Relaxed structures: RhGe on AlSb(110)

The contact is strained to fit the semiconductor's face, in one or more orientations, and the learned potential PET-MAD chose the terminations. DFT then relaxed each cell, with the semiconductor's middle held.

A periodic cell with two interfaces (Al26Ge20Rh26Sb25), relaxed in r2SCAN:
97
Lattice="0 6.1803 0 -8.7402 0 0 0.656 0.0956 38.9683" pbc="T T T"
Sb -6.555 1.545 1.093
Sb -2.185 1.545 1.093
Al -4.37 6.18 1.093
Al 0 6.18 1.093
Al -6.555 3.09 3.278
Al -2.185 3.09 3.278
Sb -4.37 4.635 3.278
Sb 0 4.635 3.278
Sb -6.555 1.545 5.463
Sb -2.185 1.545 5.463
Al -4.37 6.18 5.463
Al 0 6.18 5.463
Sb 0.049 4.514 7.508
Al -6.447 3.102 7.629
Al -2.256 3.171 7.597
Sb -4.382 4.769 7.813
Sb -2.232 1.425 9.632
Al 0.038 6.109 9.578
Sb -6.629 1.542 9.841
Al -4.124 5.899 10.415
Sb -0.83 4.331 11.412
Al -0.705 1.425 11.798
Rh -7.505 2.864 12.245
Ge -5.652 4.436 12.171
Rh -3.137 1.198 12.331
Al -5.556 1.321 12.27
Rh -7.605 5.955 12.284
Rh -3.261 4.425 12.371
Rh -5.147 2.9 14.099
Rh -0.76 4.37 14.09
Rh -5.153 5.934 14.141
Rh -0.723 1.307 14.192
Ge -2.708 2.806 14.211
Ge -2.69 5.937 14.256
Ge -7.596 2.852 14.765
Ge -7.615 5.938 14.764
Ge -5.584 1.314 15.988
Ge -5.593 4.403 16.018
Ge -1.77 4.391 16.427
Ge -1.767 1.301 16.477
Rh -3.699 2.852 16.646
Rh -8.043 1.303 16.715
Rh -8.06 4.395 16.69
Rh -3.683 5.933 16.679
Rh -1.333 2.879 18.406
Rh -1.346 5.903 18.439
Rh -5.711 1.31 18.454
Rh -5.681 4.391 18.473
Ge -7.623 2.848 18.658
Ge -7.622 5.936 18.661
Ge -3.793 2.855 19.073
Ge -3.827 5.954 19.149
Ge -1.756 1.313 20.266
Ge -1.782 4.379 20.369
Ge -6.747 1.294 20.901
Ge -6.695 4.329 20.86
Rh -4.319 1.401 20.974
Rh 0.105 2.873 21.023
Rh -4.243 4.334 21.049
Rh 0.087 5.896 21.003
Rh -1.854 1.355 22.646
Ge -3.725 6.036 22.716
Rh -6.317 5.841 22.757
Rh -1.803 4.435 22.933
Rh -6.216 2.741 22.976
Ge -3.757 2.824 23.02
Al 0.038 2.841 23.485
Ge 0.028 6.125 23.453
Al -5.439 0.922 24.658
Rh -4.228 4.882 24.71
Rh -7.823 1.347 25.249
Sb -6.507 3.828 25.451
Sb -1.852 4.266 25.575
Al -8.276 5.581 26.623
Sb -1.473 1.698 26.745
Al -3.726 6.202 26.725
Sb -6.046 1.421 27.325
Al -1.517 3.076 29.116
Sb -3.657 4.76 29.068
Al -5.898 3.301 29.232
Sb -8.158 4.72 29.163
Al -8.091 0.121 31.325
Sb -5.884 1.645 31.338
Sb -1.551 1.62 31.344
Al -3.712 6.247 31.301
Al -5.899 3.186 33.506
Al -1.529 3.186 33.506
Sb -8.084 4.731 33.506
Sb -3.714 4.731 33.506
Al -8.084 0.096 35.691
Al -3.714 0.096 35.691
Sb -5.899 1.641 35.691
Sb -1.529 1.641 35.691
Al -5.899 3.186 37.876
Al -1.529 3.186 37.876
Sb -8.084 4.731 37.876
Sb -3.714 4.731 37.876

A periodic cell with two interfaces (Al42Ge32Rh40Sb40), relaxed in r2SCAN:
154
Lattice="0 6.1803 0 -13.1104 0 0 -0.9491 0.7672 41.4576" pbc="T T T"
Sb -10.925 1.545 1.092
Sb -6.555 1.545 1.092
Sb -2.185 1.545 1.092
Al -13.11 6.18 1.092
Al -8.74 6.18 1.092
Al -4.37 6.18 1.092
Al -10.925 3.09 3.278
Al -6.555 3.09 3.278
Al -2.185 3.09 3.278
Sb -13.11 4.635 3.278
Sb -8.74 4.635 3.278
Sb -4.37 4.635 3.278
Sb -10.925 1.545 5.463
Sb -6.555 1.545 5.463
Sb -2.185 1.545 5.463
Al -13.11 6.18 5.463
Al -8.74 6.18 5.463
Al -4.37 6.18 5.463
Sb -4.407 4.572 7.547
Al -6.599 3.094 7.648
Al -2.183 3.132 7.632
Sb -13.095 4.633 7.634
Sb -8.791 4.629 7.638
Al -10.951 3.05 7.708
Al -4.47 6.189 9.6
Sb -2.229 1.437 9.709
Al -8.763 6.259 9.745
Sb -6.576 1.626 9.875
Al -13.134 6.035 9.902
Sb -11.005 1.658 10.051
Sb -11.057 4.75 11.896
Sb -7.838 4.809 11.881
Sb -4.343 4.804 11.939
Al -0.867 4.955 12.13
Sb -2.608 1.744 12.601
Al -9.44 1.792 12.749
Al -6.178 1.837 12.656
Al -12.413 1.85 12.801
Rh -6.103 4.103 13.711
Rh -2.595 4.137 13.726
Rh -4.515 0.399 13.806
Rh -9.359 4.009 13.826
Rh -7.789 0.33 13.856
Rh -12.516 4.029 13.925
Rh -10.924 0.258 13.964
Rh -0.854 0.38 13.97
Ge -4.43 2.685 14.842
Ge -7.681 2.566 14.887
Ge -10.912 2.531 15.038
Ge -1.052 2.646 15.041
Ge -6.064 5.728 15.579
Ge -2.738 5.778 15.574
Ge -9.277 5.658 15.691
Ge -12.535 5.702 15.803
Rh -2.838 3.462 16.643
Rh -4.459 1.012 16.703
Rh -6.083 3.463 16.657
Rh -7.656 0.982 16.791
Rh -1.134 0.984 16.823
Rh -12.492 3.409 16.803
Rh -9.223 3.428 16.755
Rh -10.818 0.945 16.883
Ge -1.136 4.828 17.832
Ge -4.444 4.938 17.788
Ge -10.86 4.855 17.928
Ge -7.635 4.93 17.888
Ge -2.821 1.799 18.483
Ge -6.045 1.854 18.51
Ge -12.535 1.726 18.601
Ge -9.221 1.833 18.609
Rh -2.887 4.071 19.537
Rh -12.534 4.064 19.6
Rh -6.037 4.071 19.641
Rh -1.187 6.522 19.623
Rh -9.164 4.067 19.682
Rh -10.794 6.526 19.725
Rh -4.489 6.543 19.66
Rh -7.599 0.367 19.75
Ge -1.152 2.656 20.609
Ge -10.884 2.643 20.747
Ge -4.433 2.586 20.754
Ge -7.609 2.591 20.889
Ge -12.562 5.775 21.343
Ge -2.797 5.746 21.359
Ge -9.231 5.7 21.531
Ge -6.042 5.671 21.528
Rh -12.6 3.462 22.397
Rh -2.773 3.46 22.386
Rh -1.121 1.018 22.457
Rh -10.909 0.991 22.58
Rh -4.408 0.976 22.606
Rh -9.259 3.441 22.585
Rh -5.987 3.416 22.628
Rh -7.639 0.949 22.725
Ge -1.103 4.939 23.462
Ge -10.999 4.891 23.581
Ge -4.325 4.91 23.631
Ge -7.638 4.806 23.854
Ge -12.6 1.853 24.228
Ge -2.693 1.872 24.232
Ge -9.388 1.841 24.447
Ge -5.985 1.712 24.572
Rh -12.695 4.097 25.298
Rh -2.581 4.08 25.267
Rh -1.093 6.556 25.387
Rh -5.726 4.034 25.485
Rh -9.581 4.055 25.464
Rh -11.101 6.544 25.502
Rh -4.072 6.531 25.524
Rh -7.868 6.527 25.61
Al -1.07 2.551 26.455
Al -7.656 2.789 26.511
Al -4.102 2.585 26.625
Al -11.192 2.602 26.65
Al -12.699 5.706 27.206
Sb -5.932 5.861 27.25
Sb -2.545 5.526 27.393
Sb -9.558 5.69 27.427
Sb -3.091 2.26 29.305
Al -0.758 0.666 29.365
Sb -11.746 2.405 29.374
Sb -7.499 2.464 29.37
Al -5.378 0.856 29.639
Al -9.599 0.877 29.768
Al -3.092 3.837 31.516
Al -11.868 3.891 31.612
Al -7.488 3.866 31.635
Sb -0.938 5.419 31.621
Sb -5.292 5.362 31.677
Sb -9.665 5.378 31.774
Al -5.28 0.771 33.825
Al -0.951 0.77 33.813
Sb -11.881 2.323 33.794
Sb -7.475 2.304 33.811
Sb -3.115 2.34 33.768
Al -9.683 0.809 33.872
Al -11.874 3.857 35.995
Al -7.504 3.857 35.995
Al -3.134 3.857 35.995
Sb -9.689 5.402 35.995
Sb -5.319 5.402 35.995
Sb -0.949 5.402 35.995
Al -9.689 0.767 38.18
Al -5.319 0.767 38.18
Al -0.949 0.767 38.18
Sb -11.874 2.312 38.18
Sb -7.504 2.312 38.18
Sb -3.134 2.312 38.18
Al -11.874 3.857 40.365
Al -7.504 3.857 40.365
Al -3.134 3.857 40.365
Sb -9.689 5.402 40.365
Sb -5.319 5.402 40.365
Sb -0.949 5.402 40.365

A periodic cell with two interfaces (Al41Ge34Rh41Sb40), relaxed in r2SCAN:
156
Lattice="0 6.1803 0 -13.1104 0 0 2.3896 -1.5967 41.6945" pbc="T T T"
Al -8.74 0 1.093
Al -4.37 0 1.093
Al 0 0 1.093
Sb -10.925 1.545 1.093
Sb -6.555 1.545 1.093
Sb -2.185 1.545 1.093
Al -10.925 3.09 3.278
Al -6.555 3.09 3.278
Al -2.185 3.09 3.278
Sb -8.74 4.635 3.278
Sb -4.37 4.635 3.278
Sb 0 4.635 3.278
Al -8.74 0 5.463
Al -4.37 0 5.463
Al 0 0 5.463
Sb -10.925 1.545 5.463
Sb -6.555 1.545 5.463
Sb -2.185 1.545 5.463
Al -10.902 3.084 7.636
Al -6.635 3.116 7.603
Sb 0.029 4.576 7.637
Sb -8.78 4.682 7.625
Al -2.183 3.073 7.693
Sb -4.415 4.588 7.674
Sb -2.121 1.253 9.689
Al 0.229 -0.078 9.804
Al -4.515 0.024 9.808
Al -8.75 0.094 9.752
Sb -6.571 1.745 9.873
Sb -10.929 1.765 9.951
Sb -8.322 4.303 11.902
Sb -1.772 4.189 11.99
Al -8.152 1.202 12.233
Al -1.79 1.197 12.308
Sb -11.732 5.589 12.334
Sb -4.934 -0.473 12.491
Al -11.476 2.527 12.726
Al -4.963 2.604 12.95
Rh -2.659 -0.468 13.944
Rh -9.253 -0.429 13.884
Rh 0.017 1.044 13.945
Rh -9.184 2.702 13.852
Rh -0.027 4.075 13.94
Rh -6.575 4.184 13.898
Rh -6.518 1.051 14.011
Rh -2.702 2.703 13.982
Ge -10.8 1.128 14.985
Ge -10.837 4.172 14.994
Ge -4.231 1.087 15.098
Ge -4.288 4.201 15.089
Ge -7.563 -0.465 15.696
Ge -0.932 -0.487 15.708
Ge -7.498 2.628 15.684
Ge -0.943 2.586 15.726
Rh -9.855 -0.453 16.787
Rh -3.281 -0.47 16.84
Rh -9.838 2.64 16.79
Rh -5.948 1.071 16.887
Rh 0.647 1.066 16.857
Rh -3.279 2.632 16.852
Rh 0.639 4.15 16.854
Rh -5.959 4.187 16.854
Ge -8.267 1.087 17.94
Ge -8.275 4.178 17.938
Ge -1.688 1.074 17.954
Ge -1.682 4.165 17.951
Ge -11.527 -0.473 18.608
Ge -4.981 -0.463 18.623
Ge -11.522 2.614 18.606
Ge -4.99 2.624 18.615
Rh -9.221 -0.464 19.694
Rh -2.656 -0.475 19.703
Rh -6.573 1.083 19.748
Rh 0.001 1.074 19.737
Rh -9.217 2.63 19.71
Rh -2.655 2.619 19.717
Rh -6.575 4.171 19.731
Rh 0.001 4.16 19.74
Ge -4.24 1.073 20.842
Ge -4.248 4.156 20.831
Ge -10.798 1.084 20.851
Ge -10.805 4.172 20.852
Ge -7.536 -0.462 21.499
Ge -0.951 -0.484 21.497
Ge -7.539 2.634 21.504
Ge -0.95 2.625 21.506
Rh -9.859 -0.473 22.575
Rh -3.284 -0.498 22.564
Rh -5.952 1.094 22.618
Rh 0.609 1.077 22.614
Rh -9.869 2.641 22.632
Rh -3.275 2.616 22.596
Rh -5.947 4.17 22.613
Rh 0.626 4.166 22.648
Ge -1.722 1.035 23.702
Ge -8.289 1.095 23.71
Ge -1.676 4.146 23.747
Ge -8.263 4.179 23.733
Ge -4.986 -0.434 24.36
Ge -4.932 2.625 24.398
Ge -11.494 -0.405 24.458
Ge -11.517 2.537 24.516
Rh -2.757 -0.521 25.466
Rh -9.176 -0.417 25.456
Rh -0.08 1.017 25.458
Rh -6.574 1.141 25.511
Rh -2.617 2.562 25.496
Rh -6.523 4.192 25.498
Rh 0.061 4.176 25.489
Rh -9.166 2.609 25.573
Al -4.405 1.017 26.612
Ge -4.23 4.099 26.656
Sb -10.752 4.222 26.922
Al -7.413 -0.427 27.2
Al -1.811 0.62 27.328
Al -9.978 1.044 27.286
Sb -7.278 2.691 27.489
Sb -0.955 3.326 27.655
Ge 0.706 1.235 27.838
Rh -3.357 2.457 28.284
Al -5.16 3.775 29.338
Sb -8.642 0.041 29.549
Sb -4.186 0.243 29.642
Al -10.795 4.628 29.644
Al -2.376 4.402 29.774
Sb -0.02 -0.259 29.922
Al -8.425 1.517 31.781
Sb -10.68 2.981 31.771
Sb -6.294 3.144 31.766
Al 0.194 1.501 31.923
Al -4.218 1.486 31.997
Sb -2.008 2.999 32.006
Sb -8.516 -0.025 33.999
Al -10.68 4.55 33.993
Al -6.355 4.584 34.032
Sb -4.168 -0.094 34.112
Sb 0.252 -0.068 34.078
Al -1.952 4.611 34.098
Al -8.536 1.493 36.232
Al -4.166 1.493 36.232
Al 0.205 1.493 36.232
Sb -10.721 3.039 36.232
Sb -6.351 3.039 36.232
Sb -1.98 3.039 36.232
Sb -8.536 -0.052 38.417
Sb -4.166 -0.052 38.417
Sb 0.205 -0.052 38.417
Al -10.721 4.584 38.417
Al -6.351 4.584 38.417
Al -1.98 4.584 38.417
Al -8.536 1.493 40.602
Al -4.166 1.493 40.602
Al 0.205 1.493 40.602
Sb -10.721 3.039 40.602
Sb -6.351 3.039 40.602
Sb -1.98 3.039 40.602
